Relaxed structures: Fm-3m BaS(100) on Fd-3m Ge(100)

4 cells of BaS(100) on 5 of Ge(100), with [01-1] along [01-3]; the film is strained by −1.0% and −1.0% in the plane and +0.6% along its normal. The learned potential PET-MAD placed the film on the substrate, for up to three pairs of terminations. DFT then relaxed up to 6 Å on each side of the interface, with the rest of the substrate held and the rest of the film rigid, and the same atoms of each slab alone.

The interface (24 Ba, 80 Ge, 10 H and 24 S atoms), relaxed in r2SCAN+rVV10:
138
Lattice="4.0008 8.0016 0 -8.0016 4.0008 0 0 0 56" pbc="T T F"
H -2.807 2.016 7.487
H -1.188 2.007 7.492
H -6.807 6.016 7.487
H -5.189 6.008 7.492
H -2.807 6.016 7.487
H -1.188 6.008 7.492
H 1.194 6.016 7.487
H 2.812 6.008 7.492
H -2.807 10.017 7.487
H -1.188 10.009 7.492
Ge -3.996 2.009 8.431
Ge 0.005 2.009 8.431
Ge -3.996 6.01 8.431
Ge 0.005 6.01 8.431
Ge -3.996 10.011 8.431
Ge 0.003 0.008 9.809
Ge -3.997 4.009 9.809
Ge 0.003 4.009 9.809
Ge -3.997 8.01 9.809
Ge 0.003 8.01 9.809
Ge -5.998 4.005 11.218
Ge -1.997 4.005 11.218
Ge 2.004 4.005 11.218
Ge -1.997 8.006 11.218
Ge 2.004 8.006 11.218
Ge -1.999 2.005 12.639
Ge -6 6.005 12.639
Ge -1.999 6.005 12.639
Ge 2.001 6.005 12.639
Ge -2 10.006 12.639
Ge -4.001 2 14.055
Ge 0 2 14.055
Ge -4.001 6.001 14.055
Ge 0 6.001 14.055
Ge -4.001 10.002 14.055
Ge 0 0 15.47
Ge -4.001 4.001 15.47
Ge 0 4.001 15.47
Ge -4.001 8.002 15.47
Ge 0 8.002 15.47
Ge -6.001 4.001 16.884
Ge -2 4.001 16.884
Ge 2 4.001 16.884
Ge -2 8.002 16.884
Ge 2 8.002 16.884
Ge -2 2 18.299
Ge -6.001 6.001 18.299
Ge -2 6.001 18.299
Ge 2 6.001 18.299
Ge -2 10.002 18.299
Ge -4.001 2 19.713
Ge 0 2 19.713
Ge -4.001 6.001 19.713
Ge 0 6.001 19.713
Ge -4.001 10.002 19.713
Ge 0 0 21.128
Ge -4.001 4.001 21.128
Ge 0 4.001 21.128
Ge -4.001 8.002 21.128
Ge 0 8.002 21.128
Ge -6.001 4.001 22.543
Ge -2 4.001 22.543
Ge 2 4.001 22.543
Ge -2 8.002 22.543
Ge 2 8.002 22.543
Ge -2 2 23.957
Ge -6.001 6.001 23.957
Ge -2 6.001 23.957
Ge 2 6.001 23.957
Ge -2 10.002 23.957
Ge -0.006 9.909 25.347
Ge 0.001 2.009 25.424
Ge 0.014 5.94 25.374
Ge -3.998 6.075 25.356
Ge -4.017 10.075 25.36
Ge -4.02 3.982 26.625
Ge -0.035 7.906 26.812
Ge -4.009 8.105 26.78
Ge -0.043 0.026 26.881
Ge 0.01 3.99 26.898
Ge -5.951 3.831 28.185
Ge -2.095 4.115 28.187
Ge -2.032 8.029 28.221
Ge 2.02 4.118 28.356
Ge 1.958 7.87 28.351
Ge -5.032 5.945 28.943
Ge -2.969 2.017 29.044
Ge -2.66 6.076 29.626
Ge -1.457 9.94 29.717
Ge 2.775 6.008 29.883
S 1.656 5.943 31.995
Ba -5.257 6.889 32.433
S -0.331 1.925 32.51
Ba -1.369 4.895 32.458
Ba 0.609 8.986 32.464
Ba -3.211 10.967 32.456
S -4.295 3.962 32.643
S -2.334 7.933 32.703
Ba -0.322 1.935 35.645
S -5.343 6.963 35.636
Ba -4.319 3.942 35.711
S -1.284 4.942 35.672
Ba 1.69 5.94 35.694
Ba -2.326 7.934 35.715
S 0.689 8.913 35.651
S -3.344 10.937 35.677
S -0.321 1.938 38.888
S -4.322 3.939 38.888
Ba -1.321 4.939 38.888
S 1.679 5.939 38.888
Ba -5.322 6.939 38.888
S -2.322 7.939 38.888
Ba 0.679 8.94 38.888
Ba -3.322 10.94 38.888
Ba -0.321 1.938 42.101
Ba -4.322 3.939 42.101
S -1.321 4.939 42.101
Ba 1.679 5.939 42.101
S -5.322 6.939 42.101
Ba -2.322 7.939 42.101
S 0.679 8.94 42.101
S -3.322 10.94 42.101
S -0.32 1.942 45.326
S -4.32 3.942 45.326
Ba -1.318 4.941 45.317
S 1.681 5.943 45.326
Ba -5.319 6.942 45.317
S -2.32 7.943 45.326
Ba 0.683 8.942 45.317
Ba -3.318 10.943 45.317
Ba -0.318 1.935 48.472
Ba -4.319 3.936 48.472
S -1.318 4.937 48.462
Ba 1.682 5.936 48.472
S -5.319 6.938 48.462
Ba -2.318 7.937 48.472
S 0.682 8.938 48.462
S -3.319 10.938 48.462

The strained slab of Fm-3m BaS(100) alone (24 Ba and 24 S atoms), relaxed in r2SCAN+rVV10:
48
Lattice="4.0008 8.0016 0 -8.0016 4.0008 0 0 0 30.24" pbc="T T F"
S -0.356 1.935 7.149
Ba -1.352 4.932 7.139
Ba -5.355 6.93 7.141
Ba 0.642 8.935 7.142
Ba -3.357 10.934 7.141
S -4.358 3.937 7.15
S 1.646 5.934 7.151
S -2.355 7.934 7.152
Ba -0.362 1.936 10.295
Ba -4.361 3.937 10.295
S -1.363 4.938 10.29
Ba 1.64 5.936 10.296
S -5.363 6.939 10.291
Ba -2.36 7.938 10.296
S 0.636 8.939 10.289
S -3.363 10.938 10.29
S -0.363 1.935 13.516
S -4.364 3.936 13.516
Ba -1.363 4.936 13.516
S 1.638 5.936 13.516
Ba -5.364 6.936 13.516
S -2.363 7.937 13.516
Ba 0.637 8.937 13.516
Ba -3.363 10.937 13.516
Ba -0.363 1.935 16.729
Ba -4.364 3.936 16.729
S -1.363 4.936 16.729
Ba 1.638 5.936 16.729
S -5.364 6.936 16.729
Ba -2.363 7.937 16.729
S 0.637 8.937 16.729
S -3.363 10.937 16.729
Ba -1.359 4.938 19.946
Ba -5.36 6.939 19.946
Ba 0.641 8.939 19.946
Ba -3.36 10.94 19.946
S -0.361 1.939 19.955
S -4.362 3.939 19.955
S 1.639 5.94 19.955
S -2.361 7.94 19.955
Ba -0.359 1.932 23.101
Ba -4.36 3.933 23.101
S -1.36 4.934 23.091
Ba 1.641 5.933 23.101
S -5.361 6.935 23.091
Ba -2.36 7.934 23.101
S 0.641 8.935 23.091
S -3.36 10.936 23.091
